Relaxed structures from a DFT study of CN on Te's site in free-standing monolayer 2H-MoTe2

They can include metastable forms and reference structures, such as a clean host or a free molecule. Learned potentials proposed many of the starting structures, and made any amorphous part.

A slab (CMo36NTe71, charge -1), relaxed in HSE06:
109
Lattice="21.0747 0 0 -10.5374 18.2512 0 0 0 20" pbc="T T F"
Te 3.613 2.021 8.128
Te 1.802 5.162 8.126
Te 7.073 2.02 8.23
Te 10.547 2.02 8.243
Te 17.492 1.964 8.193
Te 0.048 2.056 8.191
Te 5.305 5.091 8.234
Te 8.814 5.079 8.236
Te 12.315 5.071 8.249
Te 0.005 8.131 8.233
Te 7.049 8.135 8.236
Te 3.529 8.158 8.229
Te 1.745 11.165 8.24
Te 5.266 11.166 8.243
Te 8.792 11.171 8.25
Te 3.482 14.182 8.241
Te -5.25 17.233 8.233
Te -1.753 17.222 8.24
Te 1.729 17.218 8.241
Te 5.204 17.2 8.236
Te 8.69 17.206 8.192
Te 14.032 2.014 8.253
Te -1.699 4.962 8.324
Te 15.833 5.048 8.262
Te -3.496 8.074 8.262
Te 10.562 8.125 8.255
Te 14.071 8.106 8.27
Te -1.769 11.14 8.267
Te -5.273 11.151 8.27
Te 12.3 11.174 8.269
Te -7.05 14.228 8.263
Te -3.531 14.192 8.267
Te -0.022 14.183 8.252
Te 7.004 14.186 8.252
Te 10.532 14.229 8.262
Te -8.846 17.34 8.322
Mo 1.986 3.178 9.918
Mo 20.821 0.011 10.033
Mo 3.589 0.09 10.006
Mo 19.203 2.815 10.034
Mo 5.306 3.03 9.995
Mo 8.804 3.049 10.024
Mo 12.288 3.042 10.035
Mo 15.804 3.002 10.037
Mo 0.119 6.106 10.005
Mo 3.521 6.123 9.995
Mo 7.064 6.106 10.013
Mo 10.561 6.089 10.034
Mo 14.068 6.064 10.045
Mo -1.75 9.1 10.045
Mo 5.286 9.142 10.024
Mo 8.798 9.142 10.034
Mo 12.31 9.135 10.047
Mo 1.76 9.15 10.026
Mo -0.005 12.161 10.041
Mo 3.498 12.166 10.033
Mo 7.022 12.163 10.035
Mo 10.53 12.192 10.045
Mo -5.288 15.228 10.045
Mo -1.765 15.208 10.042
Mo 1.734 15.197 10.036
Mo 5.228 15.186 10.032
Mo 8.744 15.226 10.037
Mo -3.491 18.242 10.026
Mo -0.009 18.24 10.034
Mo 3.472 18.228 10.032
Mo 6.951 18.208 10.024
Mo -3.496 6.052 10.051
Mo -5.246 9.114 10.052
Mo -7.023 12.193 10.052
Mo -3.52 12.163 10.051
Mo 12.274 15.239 10.051
C 0.466 2.298 10.866
N -0.478 1.749 11.401
Te -1.671 4.944 11.746
Te -8.848 17.373 11.746
Te 7.043 2.035 11.802
Te 10.536 2.024 11.818
Te 14.03 2.011 11.816
Te 3.55 2.068 11.806
Te 15.831 5.036 11.828
Te 1.811 5.085 11.808
Te 5.29 5.083 11.767
Te 8.796 5.078 11.811
Te 12.304 5.066 11.827
Te -3.488 8.072 11.839
Te 0.023 8.098 11.821
Te 3.527 8.125 11.802
Te 7.039 8.12 11.811
Te 10.55 8.118 11.822
Te 14.066 8.101 11.829
Te -1.759 11.136 11.827
Te -5.272 11.152 11.836
Te 1.752 11.152 11.827
Te 5.264 11.155 11.818
Te 8.783 11.164 11.827
Te 12.293 11.173 11.829
Te -7.047 14.236 11.839
Te -3.529 14.202 11.827
Te -0.017 14.186 11.828
Te 3.486 14.18 11.827
Te 7 14.186 11.817
Te 10.521 14.233 11.827
Te -1.761 17.235 11.828
Te 1.729 17.222 11.827
Te 5.212 17.204 11.822
Te -5.27 17.265 11.821
Te 17.486 1.946 11.874
Te 8.672 17.211 11.874

A slab (CMo36NTe71, charge -2, net moment 1 μB), relaxed in r2SCAN+rVV10:
109
Lattice="21.2375 0 0 -10.6187 18.3922 0 0 0 20" pbc="T T F"
Te 0.07 2.004 7.983
Te 3.607 2.014 8.189
Te 14.119 2.023 8.247
Te 1.748 5.088 8.236
Te -3.54 8.223 8.247
Te -8.785 17.327 8.187
Te -5.25 17.338 8.233
Te 8.858 17.402 8.238
Te 7.107 2.026 8.263
Te 10.615 2.03 8.29
Te 5.306 5.1 8.268
Te 8.846 5.105 8.294
Te 12.382 5.098 8.311
Te 15.909 5.121 8.295
Te -0.012 8.146 8.288
Te 3.526 8.153 8.308
Te 7.073 8.175 8.304
Te 10.619 8.176 8.303
Te 14.166 8.188 8.311
Te -1.751 11.229 8.313
Te 1.781 11.227 8.306
Te 5.315 11.238 8.309
Te 8.847 11.248 8.304
Te 12.392 11.247 8.295
Te -5.298 11.252 8.29
Te -7.048 14.292 8.265
Te -3.505 14.291 8.281
Te 0.024 14.293 8.295
Te 3.559 14.305 8.306
Te 7.092 14.33 8.309
Te 10.626 14.314 8.269
Te -1.739 17.35 8.281
Te 1.79 17.362 8.313
Te 5.33 17.398 8.288
Te 17.743 2.137 8.395
Te -1.826 5.025 8.394
Mo 0.11 0.084 9.923
Mo 1.749 2.934 9.923
Mo 5.323 3.04 10.037
Mo -8.82 15.331 10.038
Mo -7.031 18.365 9.991
Mo 14.177 0.021 10.092
Mo 17.722 0.004 10.074
Mo -1.409 2.858 10.111
Mo 12.377 3.026 10.09
Mo 8.844 3.051 10.079
Mo 15.769 3.072 10.087
Mo 0.011 6.11 10.074
Mo 3.519 6.07 10.06
Mo 7.065 6.117 10.08
Mo 10.606 6.129 10.091
Mo 14.145 6.14 10.09
Mo 17.615 6.267 10.085
Mo -5.28 9.228 10.09
Mo -1.776 9.173 10.092
Mo 1.75 9.178 10.092
Mo 5.301 9.187 10.096
Mo 8.848 9.198 10.095
Mo 12.385 9.211 10.091
Mo -7.068 12.276 10.08
Mo -3.531 12.268 10.088
Mo 0.021 12.262 10.097
Mo 3.551 12.257 10.101
Mo 7.085 12.275 10.097
Mo 10.625 12.283 10.081
Mo -5.281 15.323 10.058
Mo -1.748 15.316 10.084
Mo 1.782 15.312 10.097
Mo 5.317 15.356 10.092
Mo 8.894 15.377 10.061
Mo -3.52 18.373 10.057
Mo 0 18.384 10.087
C 0.255 1.893 11.063
Te 3.493 2.01 11.784
Te 17.735 2.125 11.777
Te 1.723 4.945 11.808
Te -1.82 5.037 11.777
Te -8.839 17.429 11.786
Te -5.308 17.372 11.836
Te 8.97 17.495 11.807
Te 7.062 2.023 11.854
Te 10.602 2.032 11.883
Te 14.121 2.027 11.933
Te 5.285 5.066 11.854
Te 8.834 5.096 11.874
Te 12.382 5.097 11.872
Te 15.915 5.119 11.882
Te -0.009 8.121 11.884
Te 3.516 8.113 11.863
Te -3.541 8.216 11.932
Te 7.072 8.159 11.879
Te 10.621 8.175 11.883
Te 14.167 8.189 11.872
Te -1.758 11.229 11.873
Te 1.778 11.219 11.888
Te 5.319 11.236 11.889
Te -5.306 11.263 11.883
Te 8.859 11.256 11.88
Te 12.394 11.261 11.875
Te -7.068 14.332 11.855
Te -3.529 14.31 11.873
Te 0.012 14.3 11.891
Te 3.563 14.311 11.888
Te 10.646 14.35 11.855
Te 7.122 14.358 11.863
Te -1.768 17.362 11.873
Te 1.786 17.368 11.873
Te 5.353 17.408 11.885
N -0.457 2.308 12.017

A slab (CMo36NTe71, charge -2, net moment 1 μB), relaxed in r2SCAN+rVV10:
109
Lattice="21.2375 0 0 -10.6187 18.3922 0 0 0 20" pbc="T T F"
Te 0.088 2.094 8.008
Te 3.612 2.004 8.218
Te 1.773 5.193 8.216
Te 7.105 2.027 8.306
Te 10.623 2.038 8.322
Te 14.138 2.027 8.289
Te 5.327 5.119 8.282
Te 8.87 5.113 8.319
Te -3.536 8.199 8.336
Te -0.023 8.189 8.322
Te 3.538 8.206 8.305
Te 7.094 8.191 8.319
Te 10.644 8.189 8.348
Te 5.307 11.247 8.322
Te 1.762 11.25 8.328
Te -7.054 14.294 8.335
Te -0.002 14.303 8.334
Te 3.541 14.313 8.336
Te 7.053 14.295 8.287
Te -5.309 17.343 8.323
Te -1.765 17.358 8.328
Te 1.778 17.368 8.336
Te 5.335 17.386 8.312
Te 17.75 2.099 8.378
Te -1.808 5.038 8.425
Te 12.409 5.109 8.35
Te 15.946 5.128 8.359
Te 14.183 8.187 8.372
Te -5.298 11.245 8.373
Te -1.771 11.242 8.362
Te 8.86 11.258 8.35
Te 12.412 11.254 8.372
Te -3.537 14.302 8.363
Te 10.644 14.312 8.361
Te -8.93 17.372 8.427
Te 8.923 17.388 8.379
Mo 1.809 3.091 9.953
Mo 3.563 0.026 10.089
Mo 10.615 0.001 10.12
Mo 14.175 0.007 10.115
Mo 17.707 0.006 10.101
Mo -0.032 0.383 10.128
Mo -1.455 2.847 10.127
Mo 12.389 3.037 10.122
Mo 5.315 3.066 10.063
Mo 8.852 3.064 10.108
Mo 15.82 3.062 10.117
Mo 0.036 6.138 10.088
Mo 3.543 6.135 10.062
Mo 7.084 6.134 10.094
Mo 10.624 6.133 10.127
Mo 14.166 6.136 10.149
Mo -1.773 9.192 10.149
Mo 1.762 9.201 10.111
Mo 5.309 9.2 10.108
Mo 8.853 9.2 10.127
Mo 0.009 12.271 10.137
Mo 3.539 12.258 10.12
Mo 7.055 12.277 10.122
Mo 10.628 12.265 10.149
Mo 8.787 15.235 10.117
Mo -5.314 15.324 10.149
Mo -1.756 15.33 10.137
Mo 1.763 15.323 10.124
Mo 5.324 15.338 10.115
Mo -3.539 18.382 10.111
Mo -3.563 6.221 10.165
Mo -5.274 9.21 10.167
Mo 12.404 9.205 10.154
Mo -7.049 12.284 10.167
Mo -3.529 12.267 10.16
Mo -8.777 15.26 10.166
C 0.429 2.292 11.112
Te 3.505 2.076 11.835
Te 17.74 2.096 11.833
Te 1.781 5.066 11.836
Te 8.915 17.38 11.832
N -0.427 1.794 11.873
Te 10.609 2.042 11.912
Te 14.14 2.021 11.946
Te 7.06 2.05 11.883
Te -1.728 5.006 11.854
Te 5.301 5.104 11.862
Te 8.841 5.108 11.9
Te 12.39 5.094 11.916
Te 15.94 5.096 11.933
Te 0.013 8.144 11.912
Te 3.536 8.155 11.883
Te 7.075 8.169 11.9
Te 10.62 8.175 11.925
Te 14.173 8.174 11.943
Te -1.749 11.241 11.937
Te 1.778 11.232 11.917
Te 5.303 11.232 11.912
Te 8.837 11.249 11.916
Te 12.396 11.253 11.944
Te -3.527 14.322 11.938
Te 0.01 14.31 11.932
Te 3.549 14.313 11.903
Te 7.049 14.3 11.948
Te 10.613 14.322 11.932
Te -5.33 17.396 11.912
Te -1.773 17.381 11.917
Te 1.782 17.374 11.904
Te 5.349 17.393 11.909
Te -8.918 17.456 11.855
Te -3.518 8.199 11.99
Te -5.292 11.248 11.96
Te -7.045 14.31 11.992

A slab (CMo36NTe71, charge -2, net moment 3 μB), relaxed in r2SCAN+rVV10:
109
Lattice="21.2375 0 0 -10.6187 18.3922 0 0 0 20" pbc="T T F"
Te 0.065 2.083 8.004
Te 3.604 1.998 8.182
Te 1.772 5.187 8.189
Te 7.011 14.279 8.218
Te 7.097 2.023 8.275
Te 10.618 2.038 8.291
Te 14.142 2.031 8.269
Te 17.747 2.092 8.346
Te 5.325 5.116 8.252
Te 8.866 5.114 8.286
Te 12.4 5.11 8.315
Te 15.937 5.125 8.319
Te -3.538 8.18 8.309
Te -0.021 8.187 8.286
Te 3.537 8.201 8.266
Te 7.093 8.192 8.283
Te 10.637 8.197 8.318
Te 14.171 8.183 8.334
Te -5.3 11.232 8.345
Te -1.774 11.232 8.32
Te 1.756 11.242 8.29
Te 5.3 11.242 8.294
Te 8.859 11.272 8.312
Te 12.405 11.265 8.334
Te -7.017 14.27 8.263
Te -3.528 14.291 8.325
Te -0.008 14.294 8.299
Te 3.521 14.305 8.297
Te -5.315 17.333 8.301
Te -1.769 17.354 8.294
Te 1.768 17.367 8.302
Te 5.317 17.374 8.282
Te 8.9 17.388 8.349
Te -1.8 5.06 8.363
Te 10.636 14.367 8.38
Te -8.929 17.356 8.402
Mo 1.806 3.086 9.922
Mo 5.304 3.062 10.031
Mo 3.539 6.138 10.029
Mo 3.552 0.029 10.06
Mo 10.608 -0.001 10.088
Mo 14.163 0.002 10.084
Mo -0.043 0.358 10.103
Mo -1.489 2.918 10.091
Mo 12.383 3.043 10.091
Mo 8.845 3.065 10.076
Mo 15.842 3.074 10.087
Mo 0.024 6.136 10.053
Mo 7.084 6.137 10.061
Mo 10.619 6.136 10.094
Mo 14.159 6.132 10.114
Mo -3.56 6.179 10.125
Mo -5.282 9.186 10.13
Mo -1.773 9.187 10.112
Mo 1.764 9.195 10.075
Mo 5.304 9.189 10.073
Mo 8.844 9.213 10.092
Mo 12.404 9.214 10.119
Mo -7.055 12.286 10.132
Mo -3.521 12.257 10.124
Mo 0.002 12.257 10.101
Mo 3.522 12.255 10.084
Mo 7.054 12.286 10.086
Mo 10.624 12.263 10.115
Mo 8.668 15.245 10.083
Mo -8.663 15.252 10.132
Mo -5.306 15.293 10.116
Mo -1.756 15.323 10.103
Mo 1.752 15.319 10.09
Mo 5.303 15.311 10.081
Mo -3.539 18.377 10.079
Mo 7.069 18.39 10.07
C 0.411 2.294 11.065
N -0.442 1.78 11.814
Te 7.053 2.046 11.85
Te 3.499 2.072 11.81
Te 17.744 2.086 11.804
Te -1.725 5.03 11.843
Te 1.778 5.065 11.799
Te 5.298 5.103 11.827
Te 10.607 14.378 11.844
Te -8.915 17.439 11.821
Te 8.889 17.371 11.796
Te 10.603 2.041 11.878
Te 14.144 2.024 11.904
Te 8.837 5.109 11.868
Te 12.382 5.096 11.885
Te 15.935 5.097 11.904
Te 0.013 8.144 11.875
Te -3.519 8.176 11.94
Te 3.534 8.152 11.853
Te 7.073 8.171 11.868
Te 10.614 8.185 11.887
Te 14.163 8.171 11.911
Te -5.293 11.233 11.916
Te -1.752 11.229 11.906
Te 1.771 11.224 11.883
Te 5.297 11.227 11.868
Te 8.835 11.263 11.885
Te 12.389 11.263 11.913
Te -3.518 14.309 11.906
Te 0.005 14.299 11.897
Te 3.528 14.304 11.873
Te 7.006 14.281 11.945
Te -5.332 17.383 11.871
Te -1.777 17.375 11.885
Te 1.772 17.371 11.872
Te 5.329 17.378 11.874
Te -7.009 14.284 11.996

A slab (CMo36NTe71, charge -2, net moment 1 μB), relaxed in HSE06:
109
Lattice="21.0747 0 0 -10.5374 18.2512 0 0 0 20" pbc="T T F"
Te 0.083 2.076 8.018
Te 3.579 1.989 8.215
Te 1.756 5.148 8.214
Te 7.042 2.009 8.297
Te 10.53 2.019 8.31
Te 14.006 1.996 8.261
Te 5.284 5.079 8.271
Te 8.797 5.072 8.305
Te 12.308 5.065 8.336
Te -0.028 8.125 8.313
Te 3.505 8.137 8.296
Te 7.035 8.124 8.304
Te 10.559 8.124 8.34
Te -3.513 8.151 8.308
Te -1.761 11.156 8.348
Te 1.742 11.16 8.313
Te 5.257 11.152 8.31
Te 8.785 11.169 8.335
Te -6.989 14.173 8.307
Te -3.513 14.19 8.349
Te -0.011 14.189 8.319
Te 3.502 14.197 8.322
Te 6.974 14.173 8.258
Te -5.273 17.206 8.315
Te -1.759 17.222 8.313
Te 1.752 17.228 8.322
Te 5.285 17.247 8.305
Te 17.609 2.085 8.379
Te -1.797 5.007 8.421
Te 15.825 5.081 8.366
Te 14.07 8.121 8.355
Te -5.263 11.156 8.363
Te 12.312 11.167 8.355
Te 10.557 14.207 8.368
Te -8.859 17.232 8.424
Te 8.854 17.25 8.38
Mo 5.269 3.047 10.049
Mo 1.794 3.065 9.952
Mo 3.517 6.083 10.048
Mo 3.536 0.028 10.076
Mo 14.048 0.001 10.096
Mo 17.563 0.001 10.084
Mo -0.024 0.383 10.118
Mo -1.438 2.833 10.116
Mo 8.775 3.041 10.088
Mo 12.284 3.009 10.101
Mo 15.662 2.997 10.099
Mo 0.036 6.092 10.075
Mo 7.027 6.085 10.076
Mo 10.536 6.078 10.106
Mo 14.041 6.092 10.129
Mo -3.522 6.214 10.148
Mo -5.24 9.133 10.146
Mo -1.767 9.125 10.13
Mo 1.741 9.132 10.093
Mo 5.265 9.121 10.088
Mo 8.775 9.128 10.106
Mo 12.313 9.137 10.133
Mo -7.004 12.188 10.147
Mo -3.504 12.172 10.139
Mo 0.005 12.174 10.116
Mo 3.501 12.157 10.099
Mo 6.992 12.177 10.101
Mo 10.541 12.155 10.128
Mo -8.668 15.133 10.149
Mo 8.667 15.106 10.098
Mo -5.275 15.199 10.131
Mo -1.748 15.21 10.117
Mo 1.739 15.199 10.103
Mo 5.269 15.207 10.095
Mo -3.515 18.235 10.093
Mo -0.015 18.247 10.1
C 0.434 2.279 11.132
Te 3.485 2.058 11.82
Te 17.592 2.081 11.802
Te -1.722 4.983 11.832
Te 1.769 5.034 11.819
Te 5.262 5.066 11.842
Te 8.842 17.235 11.8
Te -8.841 17.309 11.831
N -0.431 1.777 11.859
Te 7.002 2.031 11.857
Te 10.517 2.023 11.883
Te 14.006 1.99 11.934
Te 12.289 5.049 11.89
Te 8.769 5.067 11.876
Te 15.817 5.051 11.888
Te 0.007 8.086 11.887
Te 3.504 8.091 11.857
Te 7.017 8.103 11.876
Te 10.535 8.111 11.892
Te 14.06 8.108 11.919
Te 1.757 11.144 11.893
Te 5.254 11.139 11.882
Te -5.257 11.159 11.929
Te -1.739 11.156 11.912
Te 8.761 11.16 11.889
Te 12.296 11.164 11.919
Te -3.501 14.208 11.912
Te 0.002 14.196 11.905
Te 3.509 14.197 11.877
Te 6.97 14.176 11.935
Te 10.525 14.215 11.886
Te -1.764 17.243 11.893
Te 1.756 17.233 11.877
Te -5.289 17.256 11.887
Te 5.296 17.253 11.879
Te -3.496 8.154 11.98
Te -6.978 14.186 11.982

A slab (CMo36NTe71, charge -2, net moment 1 μB), relaxed in HSE06:
109
Lattice="21.0747 0 0 -10.5374 18.2512 0 0 0 20" pbc="T T F"
Te 0.064 1.99 7.99
Te 3.574 1.998 8.181
Te 7.045 2.014 8.249
Te 13.992 2.002 8.222
Te 1.73 5.05 8.231
Te -3.518 8.177 8.223
Te -7.002 14.186 8.25
Te -8.722 17.198 8.179
Te -5.213 17.206 8.216
Te 8.785 17.271 8.23
Te 10.525 2.017 8.274
Te 5.261 5.064 8.254
Te 8.771 5.069 8.278
Te 12.282 5.06 8.294
Te 15.79 5.079 8.3
Te -0.017 8.089 8.277
Te 3.493 8.093 8.297
Te 7.013 8.114 8.289
Te 10.532 8.115 8.289
Te 14.053 8.127 8.294
Te -1.741 11.149 8.296
Te 1.764 11.144 8.29
Te -5.265 11.171 8.274
Te 5.27 11.153 8.294
Te 8.773 11.163 8.288
Te 12.29 11.163 8.278
Te -3.484 14.184 8.262
Te 0.018 14.186 8.276
Te 3.526 14.196 8.29
Te 7.032 14.222 8.297
Te 10.539 14.205 8.254
Te -1.731 17.22 8.262
Te 1.769 17.228 8.296
Te 5.282 17.266 8.276
Te 17.602 2.118 8.392
Te -1.812 4.993 8.391
Mo 0.102 0.078 9.913
Mo 1.737 2.916 9.915
Mo 5.278 3.022 10.018
Mo 3.492 6.024 10.043
Mo -8.761 15.213 10.018
Mo -5.244 15.207 10.034
Mo 8.824 15.257 10.042
Mo -6.975 18.221 9.974
Mo -3.498 18.232 10.034
Mo 14.056 0.021 10.071
Mo -1.403 2.839 10.103
Mo 8.769 3.032 10.055
Mo 12.272 3.006 10.068
Mo 15.622 3.017 10.069
Mo 0.012 6.075 10.061
Mo 7.007 6.073 10.059
Mo 10.518 6.081 10.068
Mo 14.022 6.1 10.069
Mo -3.581 6.254 10.067
Mo -1.771 9.113 10.071
Mo 1.731 9.116 10.072
Mo 5.258 9.119 10.075
Mo 8.774 9.13 10.072
Mo 12.287 9.145 10.068
Mo -5.249 9.163 10.068
Mo -7.023 12.184 10.056
Mo -3.51 12.179 10.063
Mo 0.017 12.173 10.073
Mo 3.519 12.165 10.078
Mo 7.026 12.18 10.075
Mo 10.537 12.189 10.059
Mo -1.74 15.201 10.058
Mo 1.761 15.193 10.072
Mo 5.266 15.239 10.071
Mo -0.007 18.244 10.063
Mo 7.041 18.247 10.06
C 0.246 1.886 11.061
Te 3.47 1.993 11.76
Te 7.004 2.009 11.824
Te 17.586 2.106 11.751
Te 1.711 4.914 11.787
Te -1.81 5.011 11.753
Te 5.244 5.03 11.829
Te 8.761 5.06 11.846
Te 12.28 5.059 11.844
Te 15.792 5.079 11.84
Te 3.485 8.056 11.834
Te 14.053 8.13 11.844
Te -1.75 11.153 11.843
Te 12.292 11.177 11.846
Te -7.019 14.224 11.824
Te -3.507 14.203 11.841
Te 7.06 14.248 11.833
Te 10.559 14.237 11.829
Te -5.267 17.237 11.81
Te -1.759 17.229 11.841
Te 1.762 17.233 11.842
Te -8.771 17.292 11.762
Te 8.893 17.355 11.785
Te 10.51 2.017 11.851
Te 13.991 2.005 11.916
Te -0.015 8.072 11.859
Te 7.013 8.1 11.851
Te 10.535 8.113 11.851
Te -3.521 8.174 11.915
Te 1.76 11.14 11.859
Te -5.273 11.183 11.851
Te 5.273 11.152 11.861
Te 8.786 11.17 11.851
Te 0.005 14.194 11.86
Te 3.528 14.201 11.859
Te 5.298 17.272 11.859
N -0.465 2.291 12.01

A slab (CMo36NTe71, charge -2, net moment 3 μB), relaxed in HSE06:
109
Lattice="21.0747 0 0 -10.5374 18.2512 0 0 0 20" pbc="T T F"
Te 0.072 2.07 8.012
Te 3.574 1.984 8.187
Te 14.012 2.003 8.248
Te 1.759 5.149 8.191
Te 5.284 5.077 8.248
Te -6.956 14.156 8.249
Te 6.946 14.165 8.204
Te 7.038 2.007 8.274
Te 10.528 2.02 8.287
Te 8.796 5.073 8.279
Te 12.303 5.066 8.309
Te 15.817 5.083 8.331
Te -3.511 8.134 8.289
Te -0.021 8.13 8.281
Te 3.509 8.137 8.263
Te 7.037 8.126 8.275
Te 10.557 8.131 8.316
Te 14.065 8.119 8.325
Te -5.259 11.147 8.34
Te -1.759 11.151 8.314
Te 1.742 11.158 8.282
Te 5.257 11.153 8.287
Te 8.788 11.181 8.304
Te 12.311 11.176 8.325
Te -3.502 14.184 8.32
Te -0.011 14.186 8.292
Te 3.489 14.195 8.29
Te -5.276 17.201 8.298
Te -1.759 17.221 8.287
Te 1.748 17.23 8.296
Te 5.273 17.242 8.281
Te 17.61 2.084 8.353
Te -1.783 5.027 8.367
Te 10.556 14.25 8.379
Te -8.861 17.216 8.41
Te 8.839 17.256 8.359
Mo 1.793 3.07 9.925
Mo 5.262 3.044 10.024
Mo 0.032 6.098 10.044
Mo 3.517 6.09 10.021
Mo 7.03 6.089 10.05
Mo 3.53 0.028 10.055
Mo 14.043 0 10.072
Mo -0.031 0.37 10.101
Mo -1.463 2.894 10.086
Mo 8.772 3.043 10.064
Mo 12.281 3.015 10.078
Mo 15.681 3.016 10.077
Mo 10.535 6.081 10.081
Mo 14.039 6.091 10.101
Mo -3.52 6.175 10.114
Mo -5.241 9.116 10.116
Mo -1.761 9.123 10.099
Mo 1.748 9.131 10.063
Mo 5.265 9.116 10.059
Mo 8.77 9.14 10.078
Mo 12.317 9.144 10.105
Mo -7.002 12.19 10.119
Mo -3.493 12.165 10.111
Mo 0.003 12.165 10.087
Mo 3.493 12.16 10.07
Mo 6.996 12.187 10.072
Mo 10.542 12.156 10.101
Mo -8.579 15.115 10.123
Mo 8.587 15.111 10.07
Mo -5.265 15.176 10.105
Mo -1.744 15.209 10.09
Mo 1.735 15.199 10.077
Mo 5.254 15.192 10.068
Mo -3.511 18.232 10.069
Mo -0.017 18.247 10.075
Mo 7.013 18.248 10.061
C 0.422 2.282 11.091
N -0.436 1.765 11.813
Te 6.998 2.029 11.831
Te 3.479 2.057 11.799
Te 17.601 2.076 11.782
Te -1.713 5.005 11.822
Te 1.768 5.038 11.788
Te 5.261 5.067 11.813
Te 3.507 8.093 11.833
Te 7.018 8.107 11.849
Te 5.254 11.139 11.847
Te 10.524 14.259 11.82
Te 8.825 17.229 11.767
Te -8.841 17.293 11.802
Te 10.514 2.024 11.859
Te 14.012 1.997 11.902
Te 8.768 5.07 11.851
Te 12.285 5.053 11.866
Te 15.813 5.057 11.868
Te -3.493 8.134 11.935
Te 0.012 8.091 11.858
Te 10.534 8.12 11.861
Te 14.057 8.108 11.893
Te -5.252 11.147 11.894
Te -1.737 11.148 11.886
Te 1.757 11.141 11.865
Te 8.764 11.173 11.864
Te 12.295 11.173 11.894
Te -3.49 14.199 11.887
Te 0.002 14.19 11.878
Te 3.497 14.193 11.853
Te 6.943 14.165 11.931
Te -5.289 17.247 11.856
Te -1.764 17.24 11.87
Te 1.751 17.233 11.853
Te 5.284 17.244 11.853
Te -6.946 14.166 11.988

A slab (CMo36NTe71, charge -2, net moment 1 μB), relaxed in HSE06:
109
Lattice="21.0747 0 0 -10.5374 18.2512 0 0 0 20" pbc="T T F"
Te 0.079 2.066 8.012
Te 3.579 1.988 8.192
Te 1.759 5.147 8.195
Te 6.948 14.169 8.211
Te 7.041 2.009 8.278
Te 10.528 2.021 8.294
Te 14.008 2.003 8.251
Te 5.287 5.08 8.254
Te 8.797 5.076 8.285
Te 12.303 5.069 8.316
Te 15.816 5.084 8.341
Te -3.511 8.136 8.294
Te -0.022 8.126 8.289
Te 3.509 8.137 8.272
Te 7.038 8.13 8.281
Te 10.558 8.135 8.325
Te 14.065 8.123 8.333
Te -1.758 11.149 8.324
Te -5.26 11.15 8.35
Te 1.742 11.157 8.289
Te 5.259 11.154 8.295
Te 8.79 11.186 8.312
Te 12.31 11.18 8.331
Te -6.959 14.161 8.264
Te -3.499 14.182 8.324
Te -0.01 14.185 8.3
Te 3.49 14.195 8.296
Te -5.274 17.201 8.309
Te -1.758 17.221 8.294
Te 1.749 17.23 8.302
Te 5.275 17.244 8.288
Te 17.602 2.086 8.357
Te -1.786 5.011 8.386
Te 10.559 14.259 8.39
Te -8.852 17.225 8.405
Te 8.84 17.258 8.358
Mo 1.797 3.068 9.931
Mo 5.268 3.046 10.03
Mo 3.516 6.088 10.027
Mo 3.525 0.034 10.06
Mo 14.043 0.002 10.078
Mo 17.552 0.004 10.065
Mo -0.024 0.363 10.104
Mo -1.457 2.857 10.094
Mo 8.772 3.046 10.07
Mo 12.281 3.016 10.085
Mo 15.672 3.013 10.083
Mo 0.036 6.093 10.051
Mo 7.031 6.093 10.056
Mo 10.535 6.083 10.088
Mo 14.037 6.095 10.109
Mo -3.522 6.183 10.123
Mo -5.24 9.119 10.125
Mo -1.761 9.119 10.107
Mo 1.747 9.13 10.071
Mo 5.267 9.117 10.066
Mo 8.77 9.144 10.086
Mo 12.317 9.15 10.113
Mo -7.007 12.192 10.127
Mo -3.491 12.168 10.119
Mo 0.005 12.164 10.095
Mo 3.494 12.16 10.078
Mo 6.999 12.192 10.079
Mo 10.545 12.161 10.109
Mo -8.581 15.144 10.129
Mo 8.587 15.118 10.077
Mo -5.258 15.17 10.112
Mo -1.745 15.207 10.097
Mo 1.736 15.2 10.083
Mo 5.256 15.193 10.074
Mo -3.508 18.237 10.075
Mo -0.016 18.247 10.082
C 0.432 2.271 11.098
N -0.427 1.758 11.824
Te 7 2.032 11.84
Te 3.484 2.061 11.805
Te 17.592 2.077 11.79
Te -1.714 4.988 11.82
Te 1.769 5.035 11.796
Te 5.263 5.069 11.819
Te 3.508 8.092 11.838
Te 10.527 14.268 11.824
Te 8.826 17.235 11.779
Te -8.834 17.305 11.815
Te 10.514 2.025 11.864
Te 14.008 1.996 11.911
Te 8.768 5.073 11.858
Te 12.284 5.055 11.873
Te 15.811 5.058 11.874
Te -3.493 8.136 11.948
Te 0.012 8.086 11.865
Te 7.019 8.11 11.857
Te 10.534 8.123 11.867
Te 14.057 8.112 11.901
Te -1.735 11.146 11.893
Te 1.758 11.14 11.873
Te 5.256 11.141 11.854
Te -5.253 11.152 11.901
Te 8.765 11.178 11.871
Te 12.294 11.177 11.904
Te -3.486 14.199 11.898
Te 0.004 14.19 11.884
Te 3.498 14.194 11.86
Te 6.944 14.17 11.938
Te -5.288 17.248 11.857
Te -1.764 17.241 11.875
Te 1.752 17.234 11.859
Te 5.287 17.247 11.856
Te -6.948 14.172 11.988
